Relaxed structures from a DFT study of Ge on In's site at the I2 stacking fault on (0001) in InN (P63mc)

They can include metastable forms and reference structures, such as a clean host or a free molecule. Learned potentials proposed many of the starting structures, and made any amorphous part.

A guest at one site (GeIn95N96, charge +1), relaxed in r2SCAN:
192
Lattice="10.6427 -6.1446 0 0 12.2892 0 -1.7738 -1.0241 22.9259" pbc="T T T"
N 0 0.001 1.902
N 5.325 -3.073 2.145
N 8.876 -3.076 2.141
N 3.54 -0.003 2.141
N 7.095 0.001 2.138
N 1.766 3.069 2.141
N 5.318 3.072 2.145
N 8.869 3.082 2.141
N 0 6.149 2.145
N 3.548 6.146 2.138
N 7.103 6.142 2.141
N 1.774 9.227 2.141
In 8.879 -5.125 2.801
In 3.554 -2.051 2.849
In 7.098 -2.047 2.84
In 1.764 1.019 2.801
In 5.319 1.022 2.84
In 8.868 1.028 2.84
In 0 4.105 2.849
In 3.544 4.097 2.84
In 7.088 4.093 2.849
In 1.775 7.173 2.84
In 5.323 7.167 2.84
In 0 10.254 2.801
N 8.886 -5.129 4.963
N 3.549 -2.048 5.007
N 7.098 -2.049 5.003
N 1.757 1.016 4.963
N 5.318 1.023 5.003
N 8.869 1.029 5.003
N 0 4.099 5.007
N 3.544 4.096 5.003
N 7.094 4.097 5.007
N 1.774 7.173 5.003
N 5.324 7.168 5.003
N 0 10.262 4.963
In 5.324 -3.072 5.706
In 8.871 -3.079 5.695
In 0 0.001 5.716
In 3.54 0.003 5.695
In 7.095 0.001 5.706
In 1.772 3.065 5.695
In 5.319 3.072 5.706
In 8.875 3.079 5.694
In 0 6.148 5.706
In 3.548 6.146 5.706
In 7.103 6.148 5.694
In 1.768 9.224 5.695
N 5.322 -3.071 7.871
N 8.869 -3.076 7.861
N 0 0.001 7.873
N 3.543 0.003 7.861
N 7.095 0.002 7.871
N 1.773 3.068 7.861
N 5.322 3.074 7.871
N 8.874 3.076 7.861
N 0 6.146 7.871
N 3.548 6.145 7.871
N 7.1 6.149 7.861
N 1.77 9.22 7.861
In 8.868 -5.118 8.577
In 3.546 -2.046 8.567
In 7.097 -2.048 8.57
In 1.775 1.026 8.579
In 5.319 1.024 8.57
In 8.869 1.027 8.57
In 0 4.095 8.567
In 3.545 4.096 8.57
In 7.097 4.099 8.565
In 1.774 7.172 8.57
In 5.323 7.169 8.57
In 0 10.241 8.577
N 8.869 -5.119 10.748
N 3.548 -2.048 10.742
N 7.097 -2.046 10.745
N 5.318 1.024 10.745
N 8.869 1.026 10.745
N -0.001 4.098 10.742
N 3.545 4.095 10.745
N 7.095 4.098 10.74
N 1.775 7.171 10.745
N 5.322 7.169 10.745
N 0 10.242 10.748
N 1.774 1.025 10.751
In 7.093 2.049 11.447
In 5.32 5.12 11.447
In 7.095 -4.094 11.451
In 1.776 -1.025 11.452
In 5.321 -1.024 11.451
In 8.869 -1.022 11.453
In 3.548 2.049 11.456
In -0.001 2.052 11.452
In 1.773 5.122 11.451
In 8.868 5.121 11.451
In 0.001 8.193 11.451
In 3.549 8.194 11.453
N 7.095 -4.093 13.628
N 1.775 -1.025 13.628
N 5.321 -1.024 13.63
N 8.869 -1.023 13.633
N 3.547 2.049 13.635
N 7.092 2.049 13.625
N -0.001 2.051 13.628
N 1.773 5.121 13.63
N 5.32 5.119 13.625
N 8.868 5.121 13.628
N 0.002 8.193 13.628
N 3.547 8.194 13.633
In 5.323 -3.071 14.329
In 8.868 -3.073 14.332
In 0.002 0.002 14.32
In 3.546 -0.001 14.33
In 7.094 0.003 14.328
In 1.771 3.073 14.33
In 5.323 3.074 14.331
In 8.868 3.07 14.319
In 0 6.147 14.329
In 3.548 6.143 14.328
In 7.092 6.147 14.319
In 1.772 9.218 14.332
N 5.326 -3.073 16.505
N 8.868 -3.076 16.509
N 0.002 0.002 16.492
N 3.544 -0.003 16.505
N 7.093 0.006 16.504
N 1.768 3.072 16.505
N 5.324 3.075 16.509
N 8.868 3.07 16.491
N 0.001 6.15 16.505
N 3.55 6.141 16.504
N 7.092 6.147 16.491
N 1.77 9.219 16.509
In 7.095 -4.103 17.197
In 1.767 -1.02 17.197
In 5.321 -1.023 17.191
In 8.868 -1.022 17.184
In -0.001 2.042 17.197
In 3.546 2.048 17.184
In 7.101 2.053 17.197
In 1.773 5.121 17.191
In 5.327 5.125 17.197
In 8.868 5.121 17.157
In -0.007 8.197 17.197
In 3.548 8.193 17.184
N 8.868 5.121 19.323
N 7.098 -4.118 19.382
N 1.752 -1.015 19.382
N 5.321 -1.023 19.369
N 8.868 -1.021 19.358
N -0.004 2.027 19.382
N 3.546 2.048 19.358
N 7.112 2.063 19.382
N 1.774 5.122 19.369
N 5.342 5.129 19.382
N -0.018 8.208 19.382
N 3.549 8.193 19.358
In 5.325 -3.077 20.047
In 8.868 -3.067 20.041
In 3.541 0 20.047
In 7.097 0.007 20.047
In 1.77 3.068 20.047
In 5.317 3.071 20.041
In 3.554 6.145 20.047
In -0.003 6.151 20.047
In 1.777 9.215 20.041
In -0.035 -0.019 20.064
In 8.868 3.113 20.065
In 7.129 6.126 20.065
N 5.353 -3.098 22.22
N 8.869 -3.061 22.209
N 3.508 -0.013 22.22
N 7.102 0.042 22.22
N 1.741 3.046 22.22
N 5.312 3.068 22.209
N 3.587 6.131 22.22
N -0.008 6.187 22.22
N 1.782 9.213 22.209
N -0.207 -0.118 22.292
N 8.869 3.311 22.292
N 7.301 6.026 22.292
In 3.558 -4.102 22.91
In 7.133 -4.118 22.913
Ge -1.774 -1.023 22.917
In 1.735 -1.045 22.913
In 5.321 -1.023 22.9
In 8.869 -1.01 22.91
In -0.038 2.027 22.913
In 3.536 2.043 22.91
In 7.096 2.094 22.913
In 1.774 5.121 22.9
In 5.36 5.1 22.913
In -0.001 8.238 22.913
